Relaxed surfaces of Pd5Al3 (I4/mmm)

Miller indices refer to the conventional cell with roughly a = 4.0 Å, c = 14.2 Å. A slab's termination, or an adsorbate's site, needn't be the most stable one. Unless it was free, the lattice is the bulk crystal's, which may come from another functional.

A (001) slab (6 Al and 10 Pd atoms), relaxed in r2SCAN with the first 8 atoms held:
16
Lattice="4.0242 0 0 0 4.0242 0 0 0 26.5306" pbc="T T F"
Pd 2.012 0 10.383
Pd 0 2.012 10.383
Al 0 0 12.305
Pd 2.012 2.012 12.305
Pd 2.012 0 14.226
Pd 0 2.012 14.226
Al 2.012 2.012 15.805
Al 0 0 15.89
Pd 2.012 0 7.184
Pd 0 2.012 7.184
Al 0 0 8.699
Al 2.012 2.012 8.726
Pd 2.012 0 17.516
Pd 0 2.012 17.516
Al 2.012 2.012 19.22
Pd 0 0 19.49

A (114) slab (15 Al and 25 Pd atoms), relaxed in r2SCAN:
40
Lattice="5.691 0 0 2.8455 9.0885 0 0 0 23.3423" pbc="T T F"
Pd 4.25 6.91 7.041
Pd 7.131 6.906 7.042
Al 2.844 0.034 7.206
Al 5.69 0.016 7.16
Pd 5.688 4.531 7.156
Al 2.845 4.395 7.27
Pd 1.401 2.117 7.56
Pd 4.287 2.115 7.56
Al 5.69 6.451 9.055
Al 2.846 6.601 9.134
Pd 4.266 8.775 9.308
Pd 7.116 8.773 9.305
Pd 1.417 4.333 9.542
Pd 4.274 4.331 9.542
Al 5.691 2.003 9.772
Pd 2.846 1.95 9.879
Pd 4.253 6.788 11.25
Pd 7.127 6.789 11.25
Al 2.845 4.68 11.626
Al 2.846 0.179 11.671
Pd 5.691 0.179 11.671
Al 5.691 4.767 11.716
Pd 1.409 2.658 12.092
Pd 4.284 2.66 12.092
Pd 5.69 7.497 13.463
Al 2.845 7.444 13.57
Pd 4.263 5.116 13.8
Pd 7.12 5.114 13.801
Pd 1.421 0.674 14.037
Pd 4.27 0.672 14.034
Al 5.691 2.846 14.208
Al 2.846 2.996 14.287
Pd 4.25 7.332 15.783
Pd 7.136 7.33 15.782
Al 2.847 0.324 16.136
Al 5.691 5.052 16.072
Al 5.692 0.343 16.182
Pd 2.849 4.916 16.186
Pd 1.405 2.541 16.301
Pd 4.286 2.538 16.302

A (116) slab (36 Al and 60 Pd atoms), relaxed in r2SCAN:
96
Lattice="5.691 0 0 0 22.1888 0 0 0 25.1847" pbc="T T F"
Pd 2.846 4.535 7.326
Al 0 4.883 7.463
Pd 1.428 7.04 7.681
Pd 4.263 7.04 7.681
Pd 1.426 18.463 7.73
Pd 4.265 18.463 7.73
Al 0 9.165 7.899
Al 2.846 9.196 7.964
Al 0 20.52 8.082
Al 2.846 20.527 8.163
Pd 0 2.675 8.541
Pd 1.407 11.189 8.5
Pd 4.284 11.189 8.5
Pd 1.395 0.323 8.77
Pd 4.296 0.323 8.77
Al 2.846 2.52 8.85
Pd 0 13.42 9.094
Al 2.846 13.364 9.198
Pd 1.441 15.763 9.457
Pd 4.25 15.763 9.457
Pd 1.435 4.762 9.664
Pd 4.256 4.762 9.664
Al 0 17.907 9.737
Al 2.846 17.884 9.714
Al 0 6.924 9.781
Al 2.846 6.871 9.75
Pd 1.433 8.972 10.186
Pd 4.258 8.972 10.186
Pd 1.414 20.019 10.257
Pd 4.277 20.019 10.257
Al 0 11.294 10.787
Pd 2.846 11.259 10.848
Al 0 0.059 10.982
Pd 2.846 22.185 11.036
Pd 1.411 2.377 11.159
Pd 4.28 2.377 11.159
Pd 1.416 13.59 11.459
Pd 4.275 13.59 11.459
Al 0 15.701 11.535
Al 2.846 15.748 11.604
Al 0 4.539 11.744
Al 2.846 4.61 11.849
Pd 1.406 6.68 11.882
Pd 4.285 6.68 11.882
Pd 1.417 17.836 11.959
Pd 4.274 17.836 11.959
Pd 0 9.039 12.543
Al 2.846 9.061 12.536
Al 2.846 20.137 12.649
Pd 0 20.159 12.642
Pd 1.417 11.362 13.225
Pd 4.274 11.362 13.225
Pd 1.406 0.329 13.302
Pd 4.285 0.329 13.302
Al 2.846 2.4 13.335
Al 0 2.47 13.441
Al 0 13.497 13.649
Al 2.846 13.45 13.581
Pd 1.416 15.608 13.726
Pd 4.275 15.608 13.726
Pd 1.411 4.633 14.026
Pd 4.28 4.633 14.026
Pd 2.846 7.014 14.149
Al 0 6.95 14.203
Pd 2.846 17.94 14.337
Al 0 17.905 14.397
Pd 1.414 9.179 14.928
Pd 4.277 9.179 14.928
Pd 1.433 20.227 14.998
Pd 4.258 20.227 14.998
Al 0 0.086 15.403
Al 2.846 0.138 15.434
Al 0 11.291 15.448
Pd 1.435 2.247 15.521
Pd 4.256 2.247 15.521
Al 2.846 11.315 15.471
Pd 1.441 13.435 15.727
Pd 4.25 13.435 15.727
Al 2.846 15.834 15.987
Pd 0 15.779 16.091
Al 2.846 4.49 16.335
Pd 1.395 6.687 16.414
Pd 4.296 6.687 16.414
Pd 0 4.334 16.644
Pd 1.407 18.009 16.685
Pd 4.284 18.009 16.685
Al 2.846 8.671 17.022
Al 0 8.678 17.103
Al 2.846 20.002 17.221
Al 0 20.033 17.286
Pd 1.426 10.735 17.454
Pd 4.265 10.735 17.454
Pd 1.428 22.158 17.504
Pd 4.263 22.158 17.504
Al 0 2.126 17.722
Pd 2.846 2.475 17.858

A (101) slab (18 Al and 30 Pd atoms), relaxed in r2SCAN:
48
Lattice="7.6361 0 0 2.1207 7.7639 0 0 0 25.8934" pbc="T T F"
Pd 2.541 3.685 7.749
Al 8.703 5.996 7.682
Pd 3.498 7.192 7.744
Al 3.27 1.211 7.961
Al 4.671 4.981 7.966
Pd 6.36 6.7 8.45
Pd 5.261 2.663 8.593
Pd 7.626 4.203 8.984
Pd 6.611 0.273 9.076
Pd 1.279 1.755 9.566
Pd 2.397 5.598 9.764
Al 3.324 3.245 10.028
Al 4.37 7.176 10.019
Pd 4.285 0.885 10.513
Pd 5.362 4.822 10.486
Al 7.634 6.261 10.866
Al 6.56 2.375 10.961
Pd 1.226 3.806 11.5
Pd 2.349 7.728 11.552
Al 2.267 1.469 11.958
Al 3.38 5.336 12.045
Pd 5.334 6.889 12.45
Pd 4.276 3.002 12.458
Pd 5.515 0.579 12.947
Pd 6.576 4.461 12.947
Pd 7.818 2.033 13.444
Pd 8.876 5.921 13.436
Al 2.136 3.586 13.848
Al 3.248 7.454 13.935
Pd 3.166 1.195 14.342
Pd 4.289 5.116 14.394
Al 6.592 6.548 14.932
Al 5.517 2.661 15.028
Pd 6.745 0.274 15.38
Pd 7.79 4.1 15.408
Al 1.145 1.747 15.874
Al 2.191 5.677 15.866
Pd 3.118 3.324 16.13
Pd 4.237 7.168 16.328
Pd 4.42 0.886 16.818
Pd 5.526 4.72 16.909
Pd 7.891 6.259 17.3
Pd 6.791 2.222 17.444
Al 8.48 3.941 17.928
Al 2.246 7.712 17.932
Pd 2.017 1.73 18.149
Pd 2.975 5.237 18.144
Al 4.448 2.927 18.211

A (100) slab (18 Al and 30 Pd atoms), relaxed in r2SCAN:
48
Lattice="4.0242 0 0 0 14.1722 0 0 0 24.3404" pbc="T T F"
Al 0 3.539 6.963
Al 0 10.633 6.963
Pd 2.012 5.106 7.113
Pd 2.012 9.066 7.113
Pd 2.012 2.066 7.176
Pd 2.012 12.106 7.176
Pd 0 0 7.379
Al 0 7.086 7.499
Al 2.012 0 9.025
Al 2.012 3.61 9.11
Pd 2.012 7.086 9.072
Al 2.012 10.563 9.11
Pd 0 2.04 9.167
Pd 0 5.132 9.19
Pd 0 9.04 9.19
Pd 0 12.133 9.167
Pd 0 0 11.059
Pd 2.012 1.921 11.16
Al 0 3.506 11.2
Pd 2.012 5.221 11.161
Pd 2.012 8.951 11.161
Al 0 10.666 11.2
Pd 2.012 12.251 11.16
Al 0 7.086 11.255
Al 2.012 0 13.086
Al 2.012 3.58 13.141
Al 2.012 10.592 13.141
Pd 0 1.865 13.179
Pd 0 5.165 13.18
Pd 0 9.008 13.18
Pd 0 12.307 13.179
Pd 2.012 7.086 13.281
Pd 2.012 1.954 15.151
Al 0 3.476 15.231
Pd 2.012 5.047 15.173
Pd 2.012 9.126 15.173
Al 0 10.696 15.231
Pd 2.012 12.218 15.151
Pd 0 0 15.268
Al 0 7.086 15.316
Al 2.012 0 16.841
Pd 2.012 7.086 16.961
Pd 0 1.98 17.227
Pd 0 5.02 17.165
Pd 0 9.152 17.165
Pd 0 12.192 17.227
Al 2.012 3.547 17.377
Al 2.012 10.625 17.377

A (112) slab (24 Al and 40 Pd atoms), relaxed in r2SCAN with the first 20 atoms held:
64
Lattice="5.691 0 0 0 15.2721 0 0 0 24.8423" pbc="T T F"
Al 0 1.128 11.085
Al 2.846 1.206 11.117
Al 0 8.764 11.085
Al 2.846 8.842 11.117
Pd 1.423 6.768 11.817
Pd 4.268 6.768 11.817
Pd 1.423 14.404 11.817
Pd 4.268 14.404 11.817
Al 0 4.455 12.421
Pd 2.846 4.455 12.421
Al 0 12.091 12.421
Pd 2.846 12.091 12.421
Pd 1.423 2.142 13.025
Pd 4.268 2.142 13.025
Pd 1.423 9.778 13.025
Pd 4.268 9.778 13.025
Al 2.846 0.068 13.726
Al 2.846 7.704 13.726
Al 0 0.146 13.757
Al 0 7.782 13.757
Pd 2.846 6.49 7.425
Al 0 6.416 7.56
Pd 1.434 4.226 7.858
Pd 4.257 4.226 7.858
Pd 1.466 12.079 7.866
Pd 4.225 12.079 7.866
Al 2.846 10.063 8.289
Al 0 2.226 8.379
Al 2.846 2.19 8.35
Al 0 10.134 8.372
Pd 1.401 8.107 9.049
Pd 4.29 8.107 9.049
Pd 1.432 0.241 9.17
Pd 4.259 0.241 9.17
Pd 0 5.546 9.849
Al 2.846 5.551 9.776
Pd 0 13.183 9.844
Al 2.846 13.171 9.856
Pd 1.411 3.189 10.408
Pd 4.28 3.189 10.408
Pd 1.418 10.831 10.401
Pd 4.273 10.831 10.401
Pd 1.418 5.715 14.441
Pd 4.273 5.715 14.441
Pd 1.411 13.357 14.435
Pd 4.28 13.357 14.435
Pd 0 3.363 14.998
Al 2.846 3.375 14.986
Pd 0 11 14.994
Al 2.846 10.995 15.067
Pd 1.432 1.032 15.673
Pd 4.259 1.032 15.673
Pd 1.401 8.439 15.794
Pd 4.29 8.439 15.794
Al 0 6.412 16.47
Al 0 14.321 16.463
Al 2.846 14.356 16.492
Al 2.846 6.483 16.553
Pd 1.466 4.467 16.976
Pd 4.225 4.467 16.976
Pd 1.434 12.32 16.984
Pd 4.257 12.32 16.984
Al 0 10.13 17.282
Pd 2.846 10.056 17.417

A (001) slab (24 Al and 40 Pd atoms), relaxed in r2SCAN:
64
Lattice="5.691 0 0 0 11.3821 0 0 0 28.4522" pbc="T T F"
Pd 0 0.307 7.137
Pd 2.846 2.538 7.137
Al 2.846 0.103 7.452
Al 0 2.743 7.452
Pd 1.425 4.242 9.021
Pd 4.266 4.242 9.021
Pd 1.42 9.985 9.021
Pd 4.271 9.985 9.021
Pd 1.423 7.114 9.055
Pd 4.268 7.114 9.055
Pd 1.423 1.423 9.22
Pd 4.268 1.423 9.22
Al 0 5.705 10.579
Al 2.846 5.733 10.642
Al 0 8.495 10.642
Al 2.846 8.523 10.579
Al 2.846 2.905 10.691
Al 0 11.323 10.691
Al 0 2.911 10.763
Al 2.846 11.317 10.763
Pd 1.423 1.423 12.297
Pd 4.268 1.423 12.297
Pd 1.426 4.314 12.309
Pd 4.265 4.314 12.309
Pd 1.423 7.114 12.335
Pd 4.268 7.114 12.335
Pd 1.42 9.914 12.309
Pd 4.271 9.914 12.309
Al 0 0.013 14.203
Al 2.846 2.832 14.203
Pd 0 2.854 14.194
Al 0 5.704 14.249
Al 2.846 8.523 14.249
Pd 2.846 11.374 14.194
Pd 2.846 5.683 14.259
Pd 0 8.545 14.259
Pd 1.423 1.423 16.118
Pd 4.268 1.423 16.118
Pd 1.42 4.223 16.143
Pd 4.271 4.223 16.143
Pd 1.426 10.005 16.143
Pd 4.265 10.005 16.143
Pd 1.423 7.114 16.155
Pd 4.268 7.114 16.155
Al 2.846 5.626 17.689
Al 0 8.602 17.689
Al 2.846 0.042 17.81
Al 0 2.804 17.81
Al 0 5.632 17.761
Al 2.846 8.596 17.761
Al 0 0.014 17.874
Al 2.846 2.832 17.874
Pd 1.423 7.114 19.232
Pd 4.268 7.114 19.232
Pd 1.423 1.423 19.397
Pd 4.268 1.423 19.397
Pd 1.42 4.294 19.431
Pd 4.271 4.294 19.431
Pd 1.425 9.933 19.431
Pd 4.266 9.933 19.431
Al 2.846 5.794 21
Al 0 8.434 21
Pd 0 5.998 21.315
Pd 2.846 8.229 21.315
